Relaxed structures from a DFT study of the fcc Cu(111) / Si-terminated fluorite CoSi2(111) junction

They can include metastable forms and reference structures, such as a clean host or a free molecule. Learned potentials proposed many of the starting structures, and made any amorphous part.

The stack (12 Co, 35 Cu and 24 Si atoms), relaxed in r2SCAN under constraints:
71
Lattice="6.5999 0 0 -3.3 5.7157 0 0 0 34" pbc="T T F"
Cu 2.829 0.544 6.5
Cu 0.471 1.361 6.5
Cu 4.714 2.177 6.5
Cu 2.357 2.994 6.5
Cu 0 3.81 6.5
Cu -2.357 4.627 6.5
Cu 1.886 5.444 6.5
Cu 1.414 0.272 8.584
Cu 5.657 1.089 8.584
Cu 3.3 1.905 8.584
Cu 0.943 2.722 8.584
Cu -1.414 3.538 8.584
Cu 2.829 4.355 8.584
Cu 0.471 5.171 8.584
Cu 4.24 0.826 10.658
Cu 1.885 1.634 10.652
Cu -0.473 2.442 10.663
Cu 3.766 3.271 10.663
Cu 1.408 4.077 10.659
Cu -0.936 4.902 10.663
Cu -3.291 5.714 10.657
Cu 4.705 2.211 12.746
Cu -0.018 3.784 12.744
Cu -2.318 4.624 12.743
Cu 1.89 5.447 12.693
Cu 2.832 0.561 12.753
Cu 0.489 1.357 12.753
Cu 2.349 2.986 12.753
Cu 5.626 1.116 14.721
Cu 2.872 4.38 14.716
Cu 0.477 5.131 14.717
Cu 1.399 0.267 14.889
Cu 3.325 1.895 14.896
Cu 0.951 2.749 14.89
Cu -1.408 3.545 15.495
Si -0.227 1.64 16.805
Si 2.947 3.497 16.807
Si -0.332 5.54 16.802
Co 4.146 1.672 17.359
Co 0.755 3.594 17.351
Co -2.514 5.411 17.355
Si 1.895 1.653 18.161
Si -1.403 3.559 18.201
Si 1.895 5.464 18.154
Si 4.108 1.651 19.685
Si 0.796 3.569 19.682
Si -2.509 5.457 19.684
Co 1.897 1.653 20.406
Co -1.401 3.559 20.436
Co 1.898 5.463 20.422
Si -0.3 1.65 21.161
Si 2.995 3.555 21.161
Si -0.302 5.466 21.161
Si 1.905 1.644 22.726
Si -1.395 3.55 22.726
Si 1.905 5.455 22.726
Co -0.295 1.644 23.464
Co 3.005 3.55 23.464
Co -0.295 5.455 23.464
Si 4.105 1.644 24.202
Si 0.805 3.55 24.202
Si -2.495 5.455 24.202
Si -0.295 1.644 25.765
Si 3.005 3.55 25.765
Si -0.295 5.455 25.765
Co 4.105 1.644 26.503
Co 0.805 3.55 26.503
Co -2.495 5.455 26.503
Si 1.905 1.644 27.241
Si -1.395 3.55 27.241
Si 1.905 5.455 27.241

The stack (12 Co, 35 Cu and 24 Si atoms), relaxed in r2SCAN under constraints:
71
Lattice="6.5999 0 0 -3.3 5.7157 0 0 0 34" pbc="T T F"
Cu 2.829 0.544 6.5
Cu 0.471 1.361 6.5
Cu 4.714 2.177 6.5
Cu 2.357 2.994 6.5
Cu 0 3.81 6.5
Cu -2.357 4.627 6.5
Cu 1.886 5.444 6.5
Cu 1.414 0.272 8.584
Cu 5.657 1.089 8.584
Cu 3.3 1.905 8.584
Cu 0.943 2.722 8.584
Cu -1.414 3.538 8.584
Cu 2.829 4.355 8.584
Cu 0.471 5.171 8.584
Cu 4.235 0.823 10.664
Cu 1.875 1.628 10.658
Cu -0.477 2.44 10.664
Cu 3.779 3.266 10.663
Cu 1.413 4.082 10.651
Cu -0.944 4.908 10.657
Cu -3.293 5.71 10.657
Cu 2.368 2.982 12.703
Cu -0.014 3.808 12.704
Cu 1.893 5.459 12.704
Cu 2.817 0.568 12.768
Cu 0.458 1.338 12.77
Cu 4.716 2.178 12.777
Cu -2.328 4.627 12.769
Cu 0.962 2.753 14.721
Cu 2.796 4.356 14.718
Cu 0.491 5.143 14.722
Cu 5.649 1.106 14.928
Cu 3.32 1.906 14.924
Cu -1.422 3.522 14.931
Cu 1.416 0.273 14.957
Si 3.556 0.316 16.797
Si 0.299 2.126 16.8
Si 3.664 4.116 16.799
Co 1.406 4.091 17.214
Co 4.705 2.185 17.316
Co 1.405 0.28 17.49
Si 5.775 0.264 18.131
Si 2.506 2.219 18.131
Si -0.766 4.073 18.132
Si 4.707 2.186 19.649
Si 1.406 4.091 19.617
Si 1.407 0.281 19.731
Co 5.789 0.272 20.396
Co 2.508 2.204 20.396
Co -0.778 4.079 20.396
Si 3.6 0.284 21.139
Si 0.304 2.176 21.139
Si 3.614 4.092 21.139
Si 5.81 0.273 22.703
Si 2.51 2.178 22.703
Si -0.79 4.083 22.703
Co 3.61 0.273 23.441
Co 0.31 2.178 23.441
Co 3.61 4.083 23.441
Si 1.41 0.273 24.179
Si 4.71 2.178 24.179
Si 1.41 4.083 24.179
Si 3.61 0.273 25.742
Si 0.31 2.178 25.742
Si 3.61 4.083 25.742
Co 1.41 0.273 26.48
Co 4.71 2.178 26.48
Co 1.41 4.083 26.48
Si 5.81 0.273 27.218
Si 2.51 2.178 27.218
Si -0.79 4.083 27.218

The stack (12 Co, 35 Cu and 24 Si atoms), relaxed in r2SCAN under constraints:
71
Lattice="6.5999 0 0 -3.3 5.7157 0 0 0 34" pbc="T T F"
Cu 2.829 0.544 6.5
Cu 0.471 1.361 6.5
Cu 4.714 2.177 6.5
Cu 2.357 2.994 6.5
Cu 0 3.81 6.5
Cu -2.357 4.627 6.5
Cu 1.886 5.444 6.5
Cu 1.414 0.272 8.584
Cu 5.657 1.089 8.584
Cu 3.3 1.905 8.584
Cu 0.943 2.722 8.584
Cu -1.414 3.538 8.584
Cu 2.829 4.355 8.584
Cu 0.471 5.171 8.584
Cu 1.881 1.624 10.644
Cu 3.779 3.265 10.641
Cu 1.408 4.087 10.643
Cu 4.243 0.825 10.673
Cu -0.464 2.442 10.673
Cu -0.944 4.897 10.665
Cu 3.29 5.71 10.674
Cu 2.82 0.537 12.742
Cu 2.36 2.992 12.656
Cu 0.006 3.82 12.743
Cu -2.345 4.617 12.741
Cu 0.476 1.327 12.772
Cu 4.745 2.192 12.769
Cu 1.86 5.457 12.77
Cu 3.28 1.934 14.717
Cu 0.987 2.725 14.721
Cu 2.817 4.316 14.716
Cu 1.424 0.244 14.926
Cu -1.392 3.554 14.92
Cu 0.452 5.178 14.927
Cu 5.661 1.087 14.958
Si 3.496 1.052 16.796
Si 0.093 2.966 16.795
Si 3.453 4.96 16.795
Co 2.349 2.994 17.215
Co -0.951 4.897 17.313
Co 5.647 1.088 17.49
Si 1.278 1.104 18.129
Si 4.52 3.012 18.13
Si 1.247 4.865 18.13
Si 2.347 2.995 19.616
Si -0.953 4.899 19.646
Si 5.646 1.09 19.73
Co 1.264 1.098 20.394
Co 4.532 3.007 20.395
Co 1.245 4.883 20.394
Si 3.453 1.087 21.137
Si 0.14 2.994 21.137
Si 3.449 4.91 21.137
Si 1.244 1.1 22.701
Si 4.544 3.005 22.701
Si 1.244 4.91 22.701
Co 3.444 1.1 23.439
Co 0.144 3.005 23.439
Co 3.444 4.91 23.439
Si 5.644 1.1 24.177
Si 2.344 3.005 24.177
Si -0.956 4.91 24.177
Si 3.444 1.1 25.74
Si 0.144 3.005 25.74
Si 3.444 4.91 25.74
Co 5.644 1.1 26.478
Co 2.344 3.005 26.478
Co -0.956 4.91 26.478
Si 1.244 1.1 27.216
Si 4.544 3.005 27.216
Si 1.244 4.91 27.216

The stack (12 Co, 35 Cu and 24 Si atoms), relaxed in r2SCAN under constraints:
71
Lattice="6.5999 0 0 -3.3 5.7157 0 0 0 34" pbc="T T F"
Cu 2.829 0.544 6.5
Cu 0.471 1.361 6.5
Cu 4.714 2.177 6.5
Cu 2.357 2.994 6.5
Cu 0 3.81 6.5
Cu -2.357 4.627 6.5
Cu 1.886 5.444 6.5
Cu 1.414 0.272 8.584
Cu 5.657 1.089 8.584
Cu 3.3 1.905 8.584
Cu 0.943 2.722 8.584
Cu -1.414 3.538 8.584
Cu 2.829 4.355 8.584
Cu 0.471 5.171 8.584
Cu 4.247 0.822 10.649
Cu 1.872 1.634 10.65
Cu -0.944 4.887 10.65
Cu -0.474 2.448 10.684
Cu 3.766 3.267 10.658
Cu 1.414 4.083 10.658
Cu 3.296 5.711 10.658
Cu 2.828 0.545 12.665
Cu 2.366 2.998 12.743
Cu -2.364 4.631 12.742
Cu 1.886 5.436 12.742
Cu 0.446 1.345 12.777
Cu 4.715 2.209 12.775
Cu 0.028 3.796 12.774
Cu 4.202 0.813 14.725
Cu 1.91 1.605 14.731
Cu -0.93 4.939 14.725
Cu 3.765 3.294 14.936
Cu 1.436 4.077 14.927
Cu 3.28 5.7 14.932
Cu -0.473 2.452 14.966
Si 5.081 0.593 16.802
Si 1.674 2.505 16.802
Si -1.584 4.317 16.805
Co 2.824 0.566 17.224
Co 2.822 4.376 17.322
Co -0.477 2.472 17.498
Si 0.651 0.548 18.138
Si 3.893 2.455 18.138
Si 0.624 4.41 18.138
Si 2.824 0.567 19.625
Si -0.475 2.473 19.738
Si 2.824 4.378 19.655
Co 0.639 0.555 20.403
Co 3.907 2.464 20.403
Co 0.626 4.395 20.404
Si 5.031 0.568 21.146
Si 1.718 2.475 21.146
Si -1.578 4.368 21.146
Si 0.626 0.56 22.71
Si 3.926 2.465 22.71
Si 0.626 4.37 22.71
Co 5.026 0.56 23.448
Co 1.726 2.465 23.448
Co -1.574 4.37 23.448
Si 2.826 0.56 24.186
Si -0.474 2.465 24.186
Si 2.826 4.37 24.186
Si 5.026 0.56 25.749
Si 1.726 2.465 25.749
Si -1.574 4.37 25.749
Co 2.826 0.56 26.487
Co -0.474 2.465 26.487
Co 2.826 4.37 26.487
Si 0.626 0.56 27.225
Si 3.926 2.465 27.225
Si 0.626 4.37 27.225

The stack (12 Co, 35 Cu and 24 Si atoms), relaxed in r2SCAN under constraints:
71
Lattice="6.5999 0 0 -3.3 5.7157 0 0 0 34" pbc="T T F"
Cu 2.829 0.544 6.5
Cu 0.471 1.361 6.5
Cu 4.714 2.177 6.5
Cu 2.357 2.994 6.5
Cu 0 3.81 6.5
Cu -2.357 4.627 6.5
Cu 1.886 5.444 6.5
Cu 1.414 0.272 8.584
Cu 5.657 1.089 8.584
Cu 3.3 1.905 8.584
Cu 0.943 2.722 8.584
Cu -1.414 3.538 8.584
Cu 2.829 4.355 8.584
Cu 0.471 5.171 8.584
Cu 0.005 0 10.641
Cu 4.247 0.808 10.648
Cu -0.475 2.45 10.641
Cu 1.903 1.63 10.661
Cu 3.768 3.274 10.665
Cu 1.409 4.068 10.666
Cu -0.94 4.899 10.689
Cu 0.504 1.366 12.679
Cu 4.705 2.191 12.696
Cu 1.89 5.407 12.698
Cu 2.866 0.547 12.785
Cu 2.371 2.987 12.782
Cu -0.003 3.788 12.777
Cu -2.365 4.642 12.771
Cu 5.678 1.08 14.607
Cu 1.423 0.291 14.826
Cu -1.424 3.526 14.845
Cu 3.356 1.925 14.944
Cu 0.953 2.671 14.87
Cu 2.806 4.366 14.922
Cu 0.498 5.156 14.871
Si 5.526 1.103 16.834
Si 2.249 3.005 16.834
Si -1.034 4.91 16.761
Co 1.142 1.108 17.33
Co 4.439 3.007 17.345
Co 1.165 4.905 17.374
Si 3.342 1.094 18.145
Si 0.041 3.009 18.143
Si 3.365 4.918 18.147
Si 1.15 1.104 19.661
Si 4.448 3.006 19.667
Si 1.156 4.908 19.679
Co 3.349 1.099 20.403
Co 0.048 3.006 20.404
Co 3.359 4.916 20.406
Si 5.551 1.102 21.142
Si 2.253 3.009 21.141
Si -1.046 4.913 21.143
Si 3.353 1.109 22.707
Si 0.053 3.014 22.707
Si 3.353 4.919 22.707
Co 5.553 1.109 23.445
Co 2.253 3.014 23.445
Co -1.047 4.919 23.445
Si 1.153 1.109 24.184
Si 4.453 3.014 24.184
Si 1.153 4.919 24.184
Si 5.553 1.109 25.746
Si 2.253 3.014 25.746
Si -1.047 4.919 25.746
Co 1.153 1.109 26.484
Co 4.453 3.014 26.484
Co 1.153 4.919 26.484
Si 3.353 1.109 27.222
Si 0.053 3.014 27.222
Si 3.353 4.919 27.222

The stack (12 Co, 35 Cu and 24 Si atoms), relaxed in r2SCAN under constraints:
71
Lattice="6.5999 0 0 -3.3 5.7157 0 0 0 34" pbc="T T F"
Cu 2.829 0.544 6.5
Cu 0.471 1.361 6.5
Cu 4.714 2.177 6.5
Cu 2.357 2.994 6.5
Cu 0 3.81 6.5
Cu -2.357 4.627 6.5
Cu 1.886 5.444 6.5
Cu 1.414 0.272 8.584
Cu 5.657 1.089 8.584
Cu 3.3 1.905 8.584
Cu 0.943 2.722 8.584
Cu -1.414 3.538 8.584
Cu 2.829 4.355 8.584
Cu 0.471 5.171 8.584
Cu 1.883 1.62 10.628
Cu -0.479 2.454 10.628
Cu 1.424 4.085 10.628
Cu 4.242 0.815 10.666
Cu 3.787 3.275 10.688
Cu -0.961 4.905 10.688
Cu 3.301 5.695 10.69
Cu 0.407 1.372 12.666
Cu 2.377 2.928 12.662
Cu 0.044 3.854 12.662
Cu 2.816 0.558 12.757
Cu 4.734 2.175 12.755
Cu 1.876 5.421 12.76
Cu -2.357 4.624 13.18
Cu -0.532 2.983 14.75
Cu 1.444 1.291 14.754
Cu 1.921 3.85 14.755
Cu 5.721 0.581 14.987
Cu 3.699 2.189 14.981
Cu 0.016 5.353 14.977
Cu -2.352 4.608 15.764
Si 2.136 0.833 16.882
Si -1.264 2.61 16.88
Si 1.979 4.668 16.886
Co -0.098 0.77 17.462
Co 3.148 2.764 17.459
Co -0.202 4.578 17.455
Si 0.949 2.704 18.248
Si 4.249 0.799 18.261
Si -2.35 4.609 18.324
Si -0.14 0.801 19.786
Si 3.144 2.711 19.785
Si -0.152 4.6 19.784
Co 4.25 0.797 20.509
Co 0.95 2.703 20.522
Co -2.349 4.608 20.547
Si 2.053 0.8 21.266
Si -1.249 2.697 21.266
Si 2.046 4.608 21.266
Si 4.254 0.79 22.831
Si 0.954 2.696 22.831
Si -2.346 4.601 22.831
Co 2.054 0.79 23.569
Co -1.246 2.696 23.569
Co 2.054 4.601 23.569
Si -0.146 0.79 24.307
Si 3.154 2.696 24.307
Si -0.146 4.601 24.307
Si 2.054 0.79 25.869
Si -1.246 2.696 25.869
Si 2.054 4.601 25.869
Co -0.146 0.79 26.608
Co 3.154 2.696 26.608
Co -0.146 4.601 26.608
Si 4.254 0.79 27.346
Si 0.954 2.696 27.346
Si -2.346 4.601 27.346

The stack (12 Co, 34 Cu and 24 Si atoms), relaxed in r2SCAN under constraints:
70
Lattice="6.5999 0 0 -3.3 5.7157 0 0 0 34" pbc="T T F"
Cu 2.829 0.544 6.5
Cu 0.471 1.361 6.5
Cu 4.714 2.177 6.5
Cu 2.357 2.994 6.5
Cu 0 3.81 6.5
Cu -2.357 4.627 6.5
Cu 1.886 5.444 6.5
Cu 1.414 0.272 8.584
Cu 5.657 1.089 8.584
Cu 3.3 1.905 8.584
Cu 0.943 2.722 8.584
Cu -1.414 3.538 8.584
Cu 2.829 4.355 8.584
Cu 0.471 5.171 8.584
Cu 1.888 1.634 10.649
Cu 3.77 3.268 10.648
Cu 1.413 4.081 10.648
Cu -0.943 4.899 10.646
Cu 4.237 0.821 10.67
Cu -0.465 2.452 10.671
Cu 3.299 5.709 10.67
Cu 2.814 0.542 12.744
Cu 0.467 1.344 12.741
Cu 4.738 2.181 12.742
Cu 2.359 2.995 12.729
Cu 0.009 3.83 12.747
Cu -2.34 4.613 12.744
Cu 1.877 5.46 12.738
Cu 3.341 1.884 14.758
Cu 0.907 2.705 14.762
Cu 2.837 4.402 14.754
Cu 1.34 0.279 14.862
Cu -1.375 3.472 14.873
Cu 0.521 5.24 14.861
Si 5.677 1.113 16.304
Si 2.371 3.013 16.628
Si -0.929 4.921 16.725
Co 3.502 1.094 17.147
Co 3.47 4.952 17.145
Co 0.144 3.001 17.153
Si 1.252 1.125 17.965
Si 4.567 2.991 17.967
Si 1.296 4.928 17.966
Si 3.478 1.106 19.476
Si 0.169 3.016 19.478
Si 3.476 4.926 19.475
Co 1.276 1.114 20.221
Co 4.568 3.014 20.222
Co 1.279 4.917 20.221
Si 5.674 1.11 20.957
Si 2.373 3.014 20.956
Si -0.926 4.92 20.954
Si 1.278 1.103 22.522
Si 4.578 3.009 22.522
Si 1.278 4.914 22.522
Co 5.678 1.103 23.261
Co 2.378 3.009 23.261
Co -0.922 4.914 23.261
Si 3.478 1.103 23.999
Si 0.178 3.009 23.999
Si 3.478 4.914 23.999
Si 5.678 1.103 25.561
Si 2.378 3.009 25.561
Si -0.922 4.914 25.561
Co 3.478 1.103 26.299
Co 0.178 3.009 26.299
Co 3.478 4.914 26.299
Si 1.278 1.103 27.038
Si 4.578 3.009 27.038
Si 1.278 4.914 27.038

One of the parted halves (35 Cu atoms), relaxed in r2SCAN with the first 14 atoms held:
35
Lattice="6.5999 0 0 -3.3 5.7157 0 0 0 34" pbc="T T F"
Cu 2.829 0.544 6.5
Cu 0.471 1.361 6.5
Cu 4.714 2.177 6.5
Cu 2.357 2.994 6.5
Cu 0 3.81 6.5
Cu -2.357 4.627 6.5
Cu 1.886 5.444 6.5
Cu 1.414 0.272 8.584
Cu 5.657 1.089 8.584
Cu 3.3 1.905 8.584
Cu 0.943 2.722 8.584
Cu -1.414 3.538 8.584
Cu 2.829 4.355 8.584
Cu 0.471 5.171 8.584
Cu 4.246 0.815 10.659
Cu 1.889 1.632 10.659
Cu -0.468 2.449 10.659
Cu 3.774 3.265 10.659
Cu 1.418 4.082 10.659
Cu -0.94 4.899 10.659
Cu -3.298 5.715 10.659
Cu 2.835 0.543 12.735
Cu 0.477 1.359 12.736
Cu 4.72 2.175 12.735
Cu 2.363 2.992 12.736
Cu 0.006 3.809 12.736
Cu -2.351 4.625 12.736
Cu 1.891 5.441 12.736
Cu 1.421 0.266 14.801
Cu 5.663 1.083 14.801
Cu 3.307 1.9 14.801
Cu 0.949 2.716 14.801
Cu -1.408 3.533 14.801
Cu 2.835 4.349 14.801
Cu 0.478 5.166 14.802

One of the parted halves (12 Co and 24 Si atoms), relaxed in r2SCAN with the first 18 atoms held:
36
Lattice="6.5999 0 0 -3.3 5.7157 0 0 0 34" pbc="T T F"
Si 1.244 1.1 22.701
Si 4.544 3.005 22.701
Si 1.244 4.91 22.701
Co 3.444 1.1 23.439
Co 0.144 3.005 23.439
Co 3.444 4.91 23.439
Si 5.644 1.1 24.177
Si 2.344 3.005 24.177
Si -0.956 4.91 24.177
Si 3.444 1.1 25.74
Si 0.144 3.005 25.74
Si 3.444 4.91 25.74
Co 5.644 1.1 26.478
Co 2.344 3.005 26.478
Co -0.956 4.91 26.478
Si 1.244 1.1 27.216
Si 4.544 3.005 27.216
Si 1.244 4.91 27.216
Si 3.45 1.099 16.774
Si 0.15 3.004 16.774
Si 3.45 4.909 16.774
Co 5.652 1.1 17.391
Co 2.352 3.005 17.391
Co -0.948 4.91 17.391
Si 1.252 1.101 18.109
Si 4.552 3.006 18.109
Si 1.252 4.911 18.109
Si 5.649 1.095 19.669
Si 2.349 3 19.669
Si -0.951 4.906 19.669
Co 1.25 1.096 20.409
Co 4.55 3.001 20.409
Co 1.25 4.906 20.409
Si 3.451 1.096 21.122
Si 0.151 3.001 21.122
Si 3.45 4.906 21.122
